Relaxed structures from a DFT study of one triplet O2 molecule in fluorosilicate glass (SiOF) with 7% F (modelled as Si36F8O68)

They can include metastable forms, forms that only their symmetry keeps from distorting, and reference structures, such as a clean host or a free molecule. Many lattices were held, and may come from another functional. Learned potentials proposed many of the starting structures, and made any amorphous part.

A cell of the film with one added O2 (8 F, 70 O and 36 Si atoms, net moment 2 μB), relaxed in r2SCAN+rVV10:
114
Lattice="11.5914 -0.0916 -0.1831 -0.0939 12.4355 0.1593 -0.1826 0.161 11.8605" pbc="T T T"
O 5.015 0.047 -0.025
O 2.029 8.616 0.247
O 10.663 0.772 0.325
F 5.895 7.193 0.271
Si 0.829 7.521 0.255
Si 8.912 4.237 0.384
O 1.447 6.046 0.475
O 8.899 11.134 0.566
Si 10.438 11.6 0.591
Si 7.432 10.528 0.741
Si 2.849 5.319 0.754
O 7.798 3.23 0.975
O 7.526 8.978 1.203
Si 6.237 3.004 1.264
O 2.575 3.821 1.283
O 11.411 7.786 1.276
Si 5.511 0.071 1.521
O 9.489 5.132 1.592
Si 6.573 7.734 1.592
O 6.564 11.371 1.833
O 6.093 1.532 1.873
F 3.61 6.136 1.881
O 11.096 11.185 1.997
F 5.738 4.056 2.335
O 7.394 6.534 2.278
F 0.877 2.269 2.472
O 5.426 8.197 2.628
Si 2.153 3.179 2.696
O 4.177 12.264 2.689
Si 8.782 5.927 2.819
Si 11.224 7.688 2.882
O 3.367 2.267 3.225
O 9.756 7.13 3.239
Si 10.732 10.653 3.47
O 11.264 9.137 3.566
Si 3.685 0.768 3.722
O 1.783 4.347 3.723
O 0.767 6.803 3.681
O 9.139 10.847 3.751
O 8.569 4.976 4.111
O 2.314 0.132 4.241
Si 5.268 7.889 4.2
Si 0.952 5.45 4.544
F 5.306 6.334 4.482
O 11.107 4.752 4.748
O 3.866 8.455 4.737
O -0.108 11.562 4.82
O 6.812 11.734 4.773
O 4.778 0.8 4.913
O 6.508 8.578 4.974
Si 8.36 11.361 5.083
Si 9.607 4.43 5.242
O 9.436 2.833 5.36
O 5.763 3.611 5.389
Si 1.382 11.645 5.409
O 9.223 0.202 5.523
O 2.02 10.166 5.482
Si 5.523 12.011 5.712
O 4.57 10.716 5.841
O 1.79 5.789 5.878
Si 3.457 9.547 5.854
O 8.33 10.127 6.141
Si 9.603 1.546 6.317
Si 7.433 8.795 6.272
O 6.32 3.913 6.437
O 8.369 7.513 6.445
O 9.358 5.128 6.684
O 11.123 1.503 6.875
O 1.383 12.285 6.885
O 2.985 3.813 7.225
O 6.036 12.388 7.193
Si 2.189 5.212 7.32
O 3.367 8.845 7.297
O 8.567 1.684 7.533
Si 8.926 6.447 7.513
F 6.502 8.954 7.546
Si 0.717 0.786 7.803
O 4.363 1.645 7.874
F 0.853 4.935 8.145
O 3.055 6.331 8.097
Si 3.174 2.631 8.328
O 10.162 7.115 8.293
O 1.039 7.992 8.28
Si 5.474 0.587 8.361
O 1.803 1.792 8.438
Si 2.656 7.882 8.369
O 7.761 6.121 8.583
Si 8.046 2.024 8.998
Si 11.271 8.046 8.966
O 10.86 9.624 8.998
O -0.032 12.281 9.102
O 6.629 1.291 9.244
O 7.864 3.602 9.168
O 4.711 11.877 9.452
O 3.585 3.322 9.727
Si 7.32 5.028 9.673
O 5.709 4.986 9.798
O 3.123 8.311 9.849
Si 0.062 10.916 9.946
O 9.115 1.513 10.091
O 1.62 10.481 10.097
F 0.031 2.344 10.439
Si 4.523 4.269 10.633
O -0.112 7.682 10.692
Si 2.627 9.465 10.87
Si 4.957 11.398 10.971
Si 10.279 2.059 11.064
O 8.041 5.329 11.104
O 6.457 10.813 11.183
O 11.031 11.05 11.231
O 3.585 5.402 11.302
O 3.906 10.258 11.403
O 9.938 3.512 11.659
O 5.193 3.348 11.785

A cell of the film with one added O2 (8 F, 70 O and 36 Si atoms, net moment 2 μB), relaxed in r2SCAN+rVV10:
114
Lattice="11.5914 -0.0916 -0.1831 -0.0939 12.4355 0.1593 -0.1826 0.161 11.8605" pbc="T T T"
O 5.09 0.051 -0.025
O 2.027 8.62 0.242
O 10.646 0.762 0.319
F 5.892 7.176 0.278
Si 0.823 7.531 0.258
Si 8.916 4.257 0.394
O 2.139 0.695 0.528
O 1.434 6.052 0.471
O 8.921 11.087 0.536
Si 10.449 11.586 0.579
Si 7.45 10.498 0.737
Si 2.822 5.305 0.755
O 7.788 3.286 1.012
O 7.532 8.953 1.216
Si 6.235 3.014 1.292
O 2.52 3.809 1.276
O 11.415 7.8 1.287
Si 5.565 0.068 1.527
O 9.513 5.165 1.583
Si 6.569 7.716 1.601
O 6.612 11.362 1.835
O 6.14 1.53 1.883
F 3.59 6.107 1.888
O 11.103 11.18 1.989
O 7.391 6.516 2.286
F 5.701 4.037 2.372
F 0.832 2.284 2.534
O 5.418 8.178 2.632
Si 2.131 3.175 2.704
O 4.224 12.259 2.685
Si 8.793 5.936 2.819
Si 11.226 7.697 2.891
O 3.353 2.252 3.196
O 9.753 7.15 3.245
Si 10.736 10.66 3.467
O 11.271 9.145 3.577
Si 3.698 0.761 3.701
O 1.801 4.353 3.734
O 0.764 6.804 3.689
O 9.143 10.856 3.744
O 8.592 4.975 4.104
O 2.332 0.1 4.204
Si 5.262 7.88 4.207
F 5.298 6.326 4.497
Si 0.964 5.454 4.554
O 3.863 8.453 4.745
O 11.124 4.751 4.771
O -0.104 11.577 4.812
O 6.809 11.739 4.765
O 4.778 0.814 4.907
O 6.507 8.574 4.971
Si 8.357 11.366 5.074
Si 9.617 4.432 5.245
O 9.436 2.837 5.362
Si 1.39 11.649 5.395
O 9.217 0.206 5.518
O 2.011 10.164 5.491
Si 5.518 12.018 5.703
O 4.561 10.725 5.826
O 1.808 5.8 5.883
Si 3.453 9.551 5.856
O 8.327 10.13 6.131
Si 9.601 1.546 6.314
Si 7.431 8.799 6.268
O 8.371 7.522 6.45
O 9.346 5.131 6.684
O 11.121 1.504 6.866
O 1.404 12.316 6.859
O 3.008 3.825 7.237
O 6.03 12.383 7.188
Si 2.208 5.223 7.326
O 3.37 8.859 7.305
O 8.569 1.681 7.534
Si 8.926 6.452 7.515
F 6.498 8.964 7.54
Si 0.724 0.796 7.786
O 4.349 1.628 7.875
F 0.872 4.944 8.149
O 3.073 6.343 8.102
Si 3.177 2.633 8.331
O 10.169 7.111 8.292
O 1.051 7.991 8.303
Si 5.467 0.576 8.359
O 1.793 1.815 8.427
Si 2.67 7.891 8.381
O 7.756 6.129 8.584
Si 8.033 2.028 8.993
Si 11.271 8.048 8.97
O 10.856 9.626 8.988
O 7.844 3.608 9.145
O -0.016 12.276 9.079
O 6.618 1.293 9.236
O 4.722 11.863 9.457
O 3.599 3.304 9.737
Si 7.318 5.033 9.673
O 5.709 4.989 9.822
O 3.152 8.317 9.858
Si 0.074 10.914 9.928
O 9.085 1.523 10.102
O 1.626 10.459 10.068
F -0.005 2.356 10.425
Si 4.522 4.261 10.65
O -0.129 7.695 10.701
Si 2.633 9.469 10.87
Si 4.974 11.39 10.977
Si 10.256 2.059 11.069
O 8.056 5.33 11.095
O 2.174 0.73 11.19
O 6.459 10.767 11.186
O 11.063 11.059 11.22
O 3.566 5.384 11.308
O 3.889 10.286 11.423
O 9.927 3.504 11.683
O 5.188 3.349 11.811

A cell of the film with one added O2 (8 F, 70 O and 36 Si atoms, net moment 2 μB), relaxed in r2SCAN+rVV10:
114
Lattice="11.5914 -0.0916 -0.1831 -0.0939 12.4355 0.1593 -0.1826 0.161 11.8605" pbc="T T T"
O 4.964 0.024 0.039
O 10.725 0.744 0.249
F 5.976 7.208 0.22
Si 0.806 7.488 0.23
O 2.03 8.554 0.225
Si 8.915 4.214 0.401
O 1.401 6 0.444
O 8.879 11.181 0.581
Si 10.437 11.584 0.568
Si 2.812 5.301 0.753
Si 7.426 10.549 0.793
O 7.794 3.21 0.986
Si 6.228 3.006 1.268
O 2.564 3.796 1.276
O 11.4 7.767 1.259
O 7.549 8.999 1.251
Si 5.489 0.073 1.574
O 9.49 5.113 1.606
Si 6.595 7.735 1.576
O 6.066 1.543 1.891
F 3.532 6.133 1.895
O 6.557 11.387 1.888
O 11.093 11.188 1.979
F 5.734 4.075 2.323
O 7.402 6.534 2.279
F 0.908 2.191 2.449
O 5.395 8.163 2.565
Si 2.143 3.153 2.689
Si 8.785 5.92 2.826
O 4.174 12.272 2.767
Si 11.224 7.684 2.868
O 9.76 7.124 3.24
O 3.379 2.292 3.255
O 11.263 9.138 3.543
Si 10.738 10.658 3.455
O 1.708 4.317 3.692
O 0.77 6.805 3.672
Si 3.7 0.804 3.787
O 9.148 10.862 3.752
O 8.574 4.968 4.119
Si 5.261 7.88 4.145
O 2.329 0.199 4.34
Si 0.949 5.452 4.538
F 5.282 6.33 4.455
O 3.883 8.476 4.706
O 11.105 4.8 4.805
O -0.09 11.571 4.792
O 6.83 11.761 4.805
O 6.542 8.562 4.865
O 4.812 0.844 4.963
Si 8.373 11.357 5.095
Si 9.605 4.426 5.258
O 9.476 2.821 5.352
Si 1.378 11.651 5.431
O 2.031 10.179 5.459
O 9.252 0.177 5.561
Si 5.536 12.027 5.741
O 1.849 5.771 5.837
Si 3.469 9.559 5.83
O 4.574 10.735 5.819
O 8.324 10.092 6.119
Si 7.409 8.767 6.204
Si 9.605 1.543 6.332
O 8.323 7.481 6.432
O 9.309 5.1 6.705
O 11.107 1.504 6.936
O 1.323 12.231 6.931
O 3.016 3.798 7.214
O 6.031 12.352 7.24
Si 2.231 5.205 7.289
O 3.37 8.847 7.268
F 6.399 8.925 7.419
O 8.523 1.714 7.505
Si 8.908 6.442 7.512
Si 0.709 0.779 7.842
O 4.388 1.642 7.915
F 0.885 4.939 8.102
O 3.099 6.325 8.066
O 10.164 7.129 8.243
Si 3.189 2.63 8.334
O 1.063 7.941 8.262
Si 2.682 7.871 8.343
Si 5.483 0.569 8.407
O 1.823 1.784 8.429
O 7.77 6.141 8.618
Si 11.29 8.031 8.929
O 10.934 9.62 8.935
Si 8.041 2.033 8.99
O 8.425 11.2 9.033
O 7.82 3.607 9.157
O 8.195 10.019 9.248
O -0.016 12.304 9.179
O 6.649 1.269 9.28
O 4.704 11.876 9.507
O 3.578 3.343 9.729
Si 7.313 5.036 9.691
O 5.702 5.015 9.819
O 3.143 8.313 9.821
O 9.156 1.549 10.045
Si 0.079 10.898 9.955
O 1.637 10.48 10.13
F 0.063 2.416 10.418
Si 4.517 4.282 10.643
O -0.133 7.675 10.665
Si 2.634 9.435 10.871
Si 10.315 2.069 11.034
Si 4.93 11.389 11.027
O 8.049 5.306 11.119
O 10.987 10.958 11.225
O 3.579 5.408 11.322
O 6.43 10.819 11.25
O 3.902 10.222 11.437
O 9.946 3.49 11.687
O 5.192 3.348 11.781

A cell of the film with one added O2 (8 F, 70 O and 36 Si atoms, net moment 2 μB), relaxed in r2SCAN+rVV10:
114
Lattice="11.5914 -0.0916 -0.1831 -0.0939 12.4355 0.1593 -0.1826 0.161 11.8605" pbc="T T T"
O 4.989 0.04 0.001
O 10.778 0.741 0.242
Si 0.819 7.51 0.245
O 2.026 8.595 0.234
F 5.941 7.233 0.263
Si 8.91 4.242 0.388
O 1.435 6.031 0.454
O 8.897 11.192 0.544
Si 10.458 11.585 0.57
Si 2.857 5.344 0.741
Si 7.442 10.563 0.749
O 7.756 3.286 0.985
O 7.557 9.017 1.224
Si 6.2 3.034 1.263
O 2.627 3.846 1.287
O 11.41 7.771 1.275
Si 5.506 0.087 1.539
O 9.494 5.152 1.581
Si 6.601 7.767 1.596
O 6.581 11.409 1.845
O 6.066 1.561 1.871
F 3.597 6.198 1.853
O 11.075 11.184 1.997
F 5.681 4.085 2.325
O 7.409 6.558 2.285
F 0.943 2.252 2.424
O 5.442 8.221 2.621
O 8.975 1.135 2.656
O 9.782 2.054 2.725
Si 2.195 3.184 2.687
O 4.189 12.266 2.727
Si 8.79 5.931 2.82
Si 11.234 7.678 2.882
O 3.406 2.281 3.233
O 9.767 7.127 3.256
Si 10.74 10.64 3.473
O 11.294 9.13 3.558
O 1.792 4.333 3.722
O 0.769 6.781 3.678
Si 3.709 0.787 3.753
O 9.151 10.798 3.791
O 8.576 4.955 4.096
Si 5.277 7.902 4.191
O 2.334 0.178 4.296
Si 0.948 5.427 4.54
F 5.317 6.346 4.464
O 11.108 4.709 4.733
O 3.873 8.464 4.728
O -0.089 11.572 4.799
O 6.834 11.744 4.795
O 4.811 0.821 4.937
O 6.513 8.593 4.971
Si 8.375 11.349 5.11
Si 9.605 4.414 5.239
O 9.412 2.826 5.412
Si 1.387 11.657 5.42
O 9.255 0.184 5.542
O 2.033 10.181 5.469
Si 5.539 12.016 5.729
Si 3.465 9.555 5.846
O 4.579 10.724 5.835
O 1.77 5.777 5.881
O 8.317 10.13 6.185
Si 7.424 8.793 6.282
Si 9.603 1.529 6.351
O 8.366 7.514 6.436
O 9.363 5.136 6.668
O 11.122 1.506 6.909
O 1.353 12.257 6.913
O 2.973 3.802 7.215
O 6.034 12.37 7.222
Si 2.188 5.207 7.32
O 3.368 8.848 7.286
Si 8.93 6.449 7.5
F 6.481 8.924 7.55
O 8.561 1.626 7.564
Si 0.712 0.778 7.832
O 4.366 1.647 7.884
O 3.069 6.327 8.079
F 0.864 4.938 8.166
Si 3.171 2.63 8.327
O 10.167 7.112 8.278
O 1.051 7.975 8.279
Si 5.461 0.577 8.381
Si 2.668 7.877 8.359
O 1.812 1.778 8.45
O 7.765 6.117 8.567
Si 8.027 2.007 9.016
Si 11.277 8.04 8.953
O 10.874 9.62 8.964
O 7.845 3.591 9.129
O -0.034 12.288 9.149
O 6.61 1.281 9.273
O 4.687 11.876 9.474
O 3.576 3.346 9.716
Si 7.328 5.021 9.656
O 5.718 4.993 9.796
O 3.139 8.305 9.838
Si 0.068 10.894 9.947
O 9.08 1.517 10.129
O 1.628 10.466 10.089
F -0.02 2.432 10.348
Si 4.519 4.288 10.621
O -0.127 7.684 10.684
Si 2.631 9.45 10.865
Si 10.288 2.063 11.045
Si 4.941 11.397 10.993
O 8.075 5.314 11.074
O 6.447 10.825 11.201
O 11.029 10.964 11.239
O 3.592 5.432 11.287
O 3.902 10.244 11.417
O 9.929 3.478 11.712
O 5.17 3.357 11.773

A cell of the film with one added O2 (8 F, 70 O and 36 Si atoms, net moment 2 μB), relaxed in r2SCAN+rVV10:
114
Lattice="11.5914 -0.0916 -0.1831 -0.0939 12.4355 0.1593 -0.1826 0.161 11.8605" pbc="T T T"
O 4.99 -0.014 -0.008
O 10.709 0.795 0.232
F 5.958 7.268 0.311
Si 0.901 7.441 0.268
O 2.129 8.507 0.292
Si 8.905 4.236 0.382
O 1.502 5.962 0.531
O 8.956 11.169 0.618
Si 10.494 11.641 0.629
Si 2.974 5.352 0.75
Si 7.487 10.569 0.802
O 7.82 3.217 1.012
Si 6.239 3.037 1.226
O 2.869 3.82 1.24
O 11.441 7.742 1.24
O 7.586 9.028 1.294
Si 5.498 0.083 1.53
O 9.501 5.138 1.576
Si 6.626 7.779 1.65
O 6.019 1.576 1.831
F 3.696 6.218 1.863
O 6.603 11.438 1.863
F 0.954 2.319 2.07
O 11.12 11.357 2.082
F 5.724 4.101 2.279
O 7.431 6.557 2.318
Si 2.193 3.182 2.55
O 5.478 8.236 2.684
O 4.18 12.264 2.714
Si 8.824 5.928 2.823
Si 11.258 7.708 2.848
O 9.809 7.126 3.234
O 3.253 2.218 3.273
O 1.687 4.385 3.474
O 11.271 9.18 3.472
Si 10.733 10.694 3.495
O 0.827 6.877 3.68
Si 3.656 0.734 3.756
O 9.136 10.865 3.771
O 8.638 4.967 4.113
Si 5.282 7.912 4.248
Si 1.013 5.471 4.451
F 5.319 6.355 4.516
O 2.248 12.436 4.455
O 0.415 2.023 4.69
O 11.176 4.83 4.763
O 3.866 8.478 4.752
O 6.803 11.755 4.796
O 4.765 0.824 4.934
O -0.119 11.506 4.914
O 6.498 8.601 5.063
Si 8.355 11.393 5.098
Si 9.685 4.464 5.257
O 9.56 2.867 5.417
O 9.218 0.249 5.507
O 1.222 2.518 5.469
Si 1.371 11.591 5.502
O 1.994 10.111 5.635
O 1.985 5.699 5.718
Si 5.512 12.033 5.735
Si 3.475 9.541 5.903
O 4.549 10.744 5.853
O 8.339 10.173 6.173
Si 7.46 8.831 6.33
Si 9.572 1.561 6.366
O 8.419 7.562 6.474
O 9.4 5.168 6.686
O 1.336 12.297 6.947
O 11.001 1.421 7.104
O 3.079 3.785 7.214
Si 2.272 5.178 7.209
O 6.027 12.385 7.22
O 3.479 8.82 7.34
O 8.419 1.742 7.466
Si 8.984 6.483 7.525
F 6.57 8.985 7.633
Si 0.703 0.776 7.91
F 0.872 4.923 7.929
O 4.354 1.599 7.97
O 3.075 6.303 8.04
O 10.228 7.136 8.301
O 1.103 8.014 8.259
Si 5.483 0.546 8.414
O 1.79 1.838 8.447
Si 3.186 2.634 8.356
Si 2.714 7.85 8.368
O 7.83 6.145 8.6
Si 8.017 2.036 8.982
Si 11.355 8.037 8.982
O 10.942 9.61 9.089
O 7.824 3.609 9.175
O 6.638 1.257 9.297
O 0.087 12.266 9.267
O 4.754 11.8 9.483
O 3.574 3.376 9.738
O 5.708 5.054 9.706
Si 7.323 5.055 9.662
O 3.17 8.228 9.864
O 9.174 1.54 9.987
Si 0.156 10.876 10.066
O 1.708 10.418 10.197
F 0.062 2.444 10.394
Si 4.555 4.335 10.584
O 0.013 7.6 10.678
Si 2.716 9.37 10.917
Si 10.306 2.095 10.994
Si 5.005 11.336 11.006
O 7.996 5.324 11.122
O 6.528 10.824 11.234
O 3.669 5.5 11.27
O 4.016 10.14 11.435
O 11.119 10.988 11.354
O 9.917 3.524 11.616
O 5.283 3.415 11.7

A cell of the film with one added O2 (8 F, 70 O and 36 Si atoms, net moment 2 μB), relaxed in r2SCAN+rVV10:
114
Lattice="11.5914 -0.0916 -0.1831 -0.0939 12.4355 0.1593 -0.1826 0.161 11.8605" pbc="T T T"
O 4.959 0.024 -0.034
Si 0.764 7.503 0.247
O 1.966 8.596 0.238
O 10.588 0.751 0.327
F 5.835 7.159 0.262
Si 8.854 4.217 0.382
O 1.38 6.026 0.465
O 8.835 11.105 0.56
Si 10.372 11.578 0.585
Si 2.778 5.294 0.744
Si 7.369 10.498 0.734
O 7.741 3.21 0.975
O 7.464 8.947 1.194
Si 6.181 2.98 1.27
O 2.5 3.793 1.264
O 11.348 7.767 1.269
Si 5.452 0.046 1.513
O 9.431 5.114 1.589
Si 6.51 7.705 1.583
O 6.499 11.339 1.826
O 6.043 1.503 1.867
F 3.539 6.101 1.877
O 11.037 11.159 1.987
O 7.33 6.508 2.275
F 5.686 4.022 2.351
F 0.821 2.221 2.452
O 5.359 8.169 2.614
Si 2.085 3.148 2.678
O 4.116 12.246 2.68
Si 8.721 5.908 2.815
Si 11.162 7.668 2.875
O 3.308 2.252 3.213
O 9.693 7.115 3.232
Si 10.673 10.633 3.462
O 11.206 9.116 3.561
Si 3.628 0.752 3.712
O 1.698 4.314 3.7
O 0.705 6.781 3.673
O 9.08 10.828 3.743
O 8.511 4.958 4.109
O 2.256 0.119 4.234
Si 5.207 7.87 4.188
Si 0.892 5.426 4.533
F 5.246 6.315 4.476
O 11.425 11.454 4.625
O 3.809 8.438 4.729
O 11.047 4.743 4.76
O 6.753 11.715 4.763
O 4.722 0.785 4.903
O 6.453 8.561 4.954
Si 8.301 11.342 5.075
Si 9.545 4.413 5.242
O 9.38 2.814 5.35
Si 1.324 11.628 5.398
O 9.164 0.182 5.515
O 5.689 3.61 5.451
O 1.962 10.15 5.466
Si 5.464 11.994 5.703
Si 3.397 9.531 5.844
O 4.509 10.701 5.832
O 1.755 5.755 5.853
O 8.27 10.106 6.131
Si 9.547 1.527 6.307
Si 7.369 8.776 6.259
O 8.297 7.49 6.441
O 6.258 3.931 6.487
O 9.287 5.106 6.684
O 11.067 1.485 6.864
O 1.326 12.264 6.876
O 2.94 3.793 7.228
O 5.98 12.369 7.184
Si 2.138 5.189 7.305
O 3.301 8.83 7.287
O 8.51 1.671 7.521
Si 8.858 6.427 7.51
F 6.428 8.941 7.525
Si 0.661 0.767 7.793
O 4.315 1.627 7.877
F 0.792 4.912 8.114
O 2.991 6.315 8.085
Si 3.122 2.608 8.329
O 10.095 7.099 8.285
O 0.973 7.974 8.27
Si 5.424 0.563 8.357
O 1.749 1.772 8.428
Si 2.591 7.865 8.358
O 7.697 6.103 8.585
Si 7.995 2.004 8.991
Si 11.206 8.03 8.957
O 10.795 9.608 8.988
O -0.091 12.265 9.092
O 6.586 1.257 9.241
O 7.797 3.579 9.164
O 4.656 11.853 9.443
O 3.527 3.292 9.733
Si 7.257 5.005 9.672
O 5.647 4.963 9.799
O 3.057 8.292 9.838
Si -0.001 10.9 9.937
O 9.078 1.502 10.072
O 1.556 10.462 10.09
F -0.003 2.322 10.465
Si 4.462 4.247 10.636
O -0.177 7.667 10.684
Si 2.562 9.446 10.861
Si 4.898 11.374 10.963
Si 10.229 2.041 11.065
O 7.981 5.305 11.102
O 6.396 10.784 11.175
O 10.966 11.037 11.22
O 3.518 5.381 11.295
O 3.842 10.238 11.394
O 9.881 3.493 11.657
O 5.13 3.334 11.795

A cell of the film with one added O2 (8 F, 70 O and 36 Si atoms, net moment 2 μB), relaxed in r2SCAN+rVV10:
114
Lattice="11.8931 -0.1358 -0.2051 -0.1372 11.8298 0.1637 -0.206 0.1629 12.0272" pbc="T T T"
F 10.097 0.416 0.002
O 5.891 3.294 0.042
O 11.105 3.772 0.194
Si 0.654 3.231 0.662
O 0.489 1.631 0.805
F 3.169 11.791 0.777
O 7.153 8.015 0.852
O 6.116 5.607 1.274
O 2.334 7.008 1.316
Si 5.587 4.081 1.418
O 3.999 4.044 1.764
O 1.312 3.886 1.965
Si 6.579 6.994 1.956
Si 3.351 11.435 2.301
O 4.259 10.103 2.406
O 6.413 3.358 2.603
O 5.277 7.666 2.627
F 9.892 2.129 2.792
Si 2.703 4.091 2.751
O 4.193 0.87 2.861
Si 2.078 6.964 2.908
O 1.913 11.145 2.946
O 11.652 0.319 3.079
O 7.719 6.727 3.077
O 0.501 7.16 3.203
Si 4.38 8.785 3.342
O 11.699 9.553 3.35
O 2.62 5.541 3.464
O 2.915 8.16 3.623
O 2.774 2.896 3.839
Si 0.588 11.061 3.848
Si 10.566 1.194 3.871
Si 11.57 8.055 3.934
O 10.02 7.634 3.998
Si 3.852 1.742 4.193
Si 6.549 3.021 4.165
O 7.64 1.879 4.411
Si 8.476 7.371 4.358
O 9.504 0.181 4.573
O 7.728 8.746 4.748
O 5.077 9.194 4.744
O 5.156 2.484 4.756
O 6.822 11.168 4.854
O 11.245 2.122 4.983
O 6.979 4.341 4.975
Si 8.008 0.491 5.115
O 3.318 0.743 5.319
Si 6.518 9.649 5.293
O 0.956 11.203 5.426
O 0.399 8.18 5.577
F 9.481 4.063 5.683
O 8.386 6.396 5.652
Si 8.133 4.842 5.973
Si 2.053 0.286 6.206
O 0.615 4.133 6.503
Si 0.077 2.607 6.577
O 7.955 0.623 6.72
O 1.323 1.602 6.767
F 6.457 9.546 6.871
Si 0.259 8.102 7.17
O 10.764 8.712 7.37
O 7.746 4.501 7.491
O 2.713 5.462 7.483
O 10.984 2.303 7.633
Si 1.109 5.177 7.619
O 0.26 6.543 7.563
O 2.476 11.259 7.594
F 11.307 11.195 7.787
O 1.49 8.823 7.927
O 5.217 4.747 8.144
Si 8.242 0.029 8.186
O 8.895 10.436 8.218
Si 10.424 9.964 8.318
Si 3.886 5.525 8.609
Si 2.307 10.047 8.618
Si 6.715 4.587 8.729
F 9.386 6.811 8.703
O 4.3 7.045 8.901
O 9.131 1.086 9.01
O 3.775 9.555 9.047
O 4.022 1.834 9.109
Si 10.419 2.051 9.106
O 0.865 4.515 9.084
O 6.746 11.652 9.192
O 7.143 5.878 9.624
O 2.944 1.65 9.662
O 6.79 3.268 9.658
O 9.977 3.455 9.781
O 10.87 9.675 9.84
Si 4.248 8.288 9.921
O 1.51 10.508 9.947
O 3.302 4.866 9.984
Si 8.531 6.62 10.019
O 11.468 1.298 10.1
Si 1.738 4.8 10.416
O 8.251 8.076 10.634
O 5.686 8.533 10.562
Si 6.431 11.638 10.78
Si 0.323 10.037 10.931
O 9.375 5.697 11.036
O 1.272 6.218 11.044
F 4.884 11.366 10.959
O 3.204 8.008 11.123
Si 6.917 2.83 11.221
Si 9.645 4.112 11.229
O 6.896 1.22 11.311
Si 7.026 8.809 11.401
O 1.474 3.628 11.463
O 7.24 10.415 11.481
Si 11.417 0.678 11.601
O 0.71 8.683 11.709
O 8.312 3.405 11.821
Si 1.829 7.526 11.806
O 0.035 11.18 12.03

A cell of the film with one added O2 (8 F, 70 O and 36 Si atoms, net moment 2 μB), relaxed in r2SCAN+rVV10:
114
Lattice="11.8931 -0.1358 -0.2051 -0.1372 11.8298 0.1637 -0.206 0.1629 12.0272" pbc="T T T"
F 10.073 0.431 0
O 5.884 3.302 0.045
O 11.1 3.776 0.187
Si 0.644 3.226 0.664
O 0.466 1.628 0.815
F 3.178 11.789 0.81
O 7.101 8.02 0.858
O 6.102 5.606 1.294
O 2.327 7.022 1.33
O 9.631 9.546 1.334
Si 5.575 4.079 1.425
O 3.986 4.037 1.763
O 1.299 3.886 1.966
Si 6.564 6.994 1.973
O 8.999 10.179 2.169
Si 3.362 11.436 2.333
O 4.257 10.096 2.438
O 6.399 3.35 2.607
O 5.269 7.653 2.668
F 9.882 2.119 2.803
Si 2.692 4.085 2.752
O 4.215 0.865 2.893
Si 2.071 6.96 2.921
O 1.924 11.167 2.984
O 11.637 0.303 3.09
O 7.725 6.739 3.075
O 0.494 7.149 3.217
Si 4.372 8.778 3.376
O 2.615 5.534 3.468
O 2.904 8.154 3.646
O -0.155 9.682 3.59
O 2.76 2.885 3.835
Si 10.562 1.189 3.884
Si 0.596 11.07 3.878
O 10.017 7.657 4.003
Si 11.575 8.048 3.953
Si 3.848 1.748 4.212
Si 6.538 3.02 4.169
O 7.615 1.862 4.405
Si 8.478 7.369 4.367
O 9.5 0.189 4.603
O 5.14 2.512 4.774
O 7.712 8.722 4.789
O 5.064 9.188 4.779
O 6.824 11.151 4.868
O 11.255 2.124 4.981
O 6.988 4.338 4.971
Si 7.996 0.487 5.125
O 3.318 0.756 5.346
Si 6.509 9.638 5.322
O 0.949 11.23 5.457
O 8.416 6.375 5.647
O 0.394 8.15 5.6
F 9.473 4.025 5.708
Si 8.136 4.829 5.979
Si 2.049 0.314 6.235
O 0.576 4.157 6.516
Si 0.064 2.622 6.583
O 7.931 0.633 6.728
O 1.325 1.638 6.784
F 6.446 9.553 6.902
Si 0.243 8.109 7.192
O 10.746 8.725 7.371
O 7.73 4.506 7.496
O 2.691 5.46 7.492
O 10.967 2.299 7.634
Si 1.086 5.186 7.641
O 0.245 6.558 7.617
O 2.46 11.292 7.632
F 11.295 11.205 7.805
O 1.469 8.85 7.937
O 5.201 4.752 8.146
Si 8.223 0.038 8.193
O 8.879 10.447 8.223
Si 10.408 9.972 8.326
Si 3.867 5.525 8.613
Si 2.288 10.067 8.638
Si 6.699 4.591 8.733
F 9.36 6.833 8.709
O 4.273 7.049 8.9
O 9.112 1.094 9.017
Si 10.404 2.054 9.109
O 0.852 4.51 9.1
O 3.755 9.562 9.055
O 6.727 11.661 9.197
O 7.128 5.879 9.632
O 6.769 3.269 9.659
O 9.966 3.461 9.778
O 10.851 9.674 9.847
Si 4.222 8.29 9.921
O 3.292 4.862 9.989
Si 8.512 6.628 10.027
O 1.492 10.513 9.973
O 11.451 1.299 10.105
Si 1.732 4.791 10.429
O 5.662 8.531 10.559
O 8.225 8.078 10.653
Si 6.404 11.649 10.782
Si 0.299 10.034 10.946
F 4.853 11.4 10.948
O 9.367 5.705 11.034
O 1.265 6.202 11.071
O 3.178 8.01 11.124
Si 6.908 2.836 11.223
Si 9.637 4.119 11.225
O 6.886 1.225 11.317
Si 6.992 8.811 11.407
O 1.473 3.608 11.467
O 7.197 10.418 11.486
Si 11.395 0.68 11.606
O 0.683 8.674 11.717
O 8.304 3.413 11.818
Si 1.812 7.524 11.819
O 0.007 11.178 12.043
